Relaxed point defects in CdBe3Po4 (I-42m)

Each is one defect in a periodic cell, named by the atoms that it adds and removes. Nearby atoms may have rearranged, and its site needn't be the most stable one. Unless it was free, the lattice is the bulk crystal's, which may come from another functional.

One interstitial H atom (Be18Cd6HPo24, charge +1), loosely relaxed in r2SCAN:
49
Lattice="3.055 -9.1651 -6.044 3.055 9.1651 -6.044 9.1651 -3.055 6.044" pbc="T T T"
Be 6.115 -3.05 -9.1
Be 6.016 3.199 -8.966
Be 9.23 -0.117 -8.927
Po 4.704 -4.685 -7.707
Po 4.724 1.373 -7.664
Po 7.492 -1.453 -7.604
Be 6.318 -5.9 -6.277
Cd 9.219 -3.1 -5.995
Cd 3.062 -3.023 -6.036
Be 6.125 0.001 -6.035
Cd 3.063 3.088 -6.038
H 5.585 -7.029 -5.418
Po 7.484 -4.729 -4.39
Po 13.577 -4.742 -4.417
Po 4.722 -1.363 -4.418
Po 10.845 -1.375 -4.411
Po 7.516 1.393 -4.428
Po 4.74 4.743 -4.431
Po 4.469 -7.74 -4.118
Be 3.043 0.026 -3.054
Be 6.149 3.08 -3.065
Be 9.178 -6.134 -3.031
Be 12.203 -3.059 -3.035
Be 6.099 -3.019 -3.026
Be 9.17 0.005 -3.027
Po 4.497 1.668 -1.679
Po 10.56 -10.518 -1.631
Po 7.785 -7.77 -1.599
Po 4.464 -4.406 -1.593
Po 10.543 -4.443 -1.631
Po 7.775 -1.656 -1.633
Po 1.693 -1.647 -1.635
Po 10.562 1.673 -1.634
Po 7.795 4.445 -1.64
Cd 12.121 6.019 -0.09
Be 9.172 -9.163 0.005
Cd 6.13 -6.092 0.026
Be 3.057 -3.026 0.002
Be 9.16 -3.048 -0.024
Cd 6.123 0.006 0.01
Be 9.16 3.039 -0.028
Po 10.543 -7.737 1.622
Po 7.789 -4.413 1.628
Po 4.455 -1.656 1.633
Po 10.559 -1.657 1.597
Po 7.783 1.671 1.619
Be 9.157 -6.08 3.023
Be 6.125 -3.043 3.021
Be 9.175 -0.006 2.986

One interstitial H atom (Be18Cd6HPo24, charge -1), loosely relaxed in r2SCAN:
49
Lattice="3.055 -9.1651 -6.044 3.055 9.1651 -6.044 9.1651 -3.055 6.044" pbc="T T T"
Be 9.148 0.027 -8.941
Po 7.484 -1.375 -7.7
Po 4.791 1.333 -7.716
Po 4.689 -4.678 -7.413
Cd 9.113 -2.964 -6.051
Be 6.22 -0.008 -6.062
Cd 3.124 2.971 -6.145
Be 6.146 -6.133 -5.97
Be 12.196 -0.081 -6.038
Be 6.067 6.132 -6.017
Po 13.543 -4.694 -4.465
Po 4.736 -7.511 -4.392
Po 7.519 -4.693 -4.367
Po 10.804 -1.39 -4.359
Po 4.761 -1.344 -4.376
Po 7.508 1.413 -4.391
Po 4.702 4.663 -4.439
Be 2.391 5.377 -3.578
Be 3.075 -6.103 -3.028
Be 9.159 -6.075 -2.956
Be 6.1 -3.05 -2.978
Be 12.213 -3.063 -3.012
Be 3.073 0.006 -2.976
Be 9.164 0.027 -2.984
Be 6.075 3.037 -3.018
Be 12.193 3.059 -2.988
Be 9.109 6.14 -2.923
Po 10.491 -10.523 -1.649
Po 7.791 -7.745 -1.565
Po 4.426 -4.426 -1.584
Po 10.543 -4.401 -1.568
Po 1.636 -1.642 -1.586
Po 7.76 -1.638 -1.576
Po 4.44 1.674 -1.574
Po 10.523 1.692 -1.574
Po 7.679 4.464 -1.642
Cd 12.143 -12.131 -0.023
Cd 6.131 -6.072 0.047
Be 9.141 -3.019 0.047
Be 9.049 3.141 -0.032
Cd 6.089 -0.012 0.089
Cd 12.127 -6.013 0.162
Po 10.611 -1.665 1.638
Po 7.733 1.747 1.627
Po 10.509 -7.799 1.67
Po 7.761 -4.403 1.688
Po 4.394 -1.653 1.68
H 10.763 1.441 1.67
Be 9.895 0.651 2.482

One interstitial H atom (Be18Cd6HPo24, atomic moments summing to 0.6 μB), loosely relaxed in r2SCAN:
49
Lattice="3.055 -9.1651 -6.044 3.055 9.1651 -6.044 9.1651 -3.055 6.044" pbc="T T T"
Cd 6.133 0.043 -12.018
Be 6.103 -3.008 -9.116
Be 9.192 -0.073 -8.908
Be 6.001 3.101 -8.883
Po 4.731 -4.65 -7.754
Po 7.494 -1.459 -7.591
Po 4.648 1.363 -7.573
Be 6.234 -6.056 -6.352
H 5.401 -7.093 -6
Cd 3.071 -3.086 -6.034
Cd 9.148 -3.146 -5.952
Be 6.113 -0.021 -6.028
Be 12.249 -0.006 -5.997
Cd 3.027 3.107 -5.979
Po 7.57 1.383 -4.477
Po 7.414 -4.828 -4.422
Po 13.584 -4.695 -4.439
Po 4.72 -1.407 -4.419
Po 10.836 -1.41 -4.405
Po 4.753 4.773 -4.439
Po 4.546 -7.635 -4.026
Be 6.224 3.086 -3.13
Be 9.157 -6.143 -3.035
Be 6.098 -3.077 -3.034
Be 12.192 -3.077 -2.997
Be 3.084 0.033 -3.05
Be 9.179 -0.01 -3.026
Po 4.595 1.697 -1.79
Po 10.607 -10.517 -1.579
Po 7.821 -7.79 -1.572
Po 10.533 -4.48 -1.604
Po 4.441 -4.403 -1.56
Po 7.764 -1.675 -1.629
Po 1.693 -1.583 -1.588
Po 10.558 1.686 -1.623
Po 7.798 4.478 -1.638
Cd 6.165 -6.079 -0.011
Be 9.159 -3.054 -0.008
Be 3.072 -2.982 0.018
Cd 6.099 0.025 -0.029
Be 9.157 3.065 -0.023
Po 7.785 -4.413 1.649
Po 10.541 -1.657 1.63
Po 7.766 1.669 1.597
Po 10.561 -7.755 1.683
Po 4.465 -1.609 1.655
Be 6.142 -3.003 3.047
Be 9.17 0.029 3.006
Be 9.183 -6.058 3.056
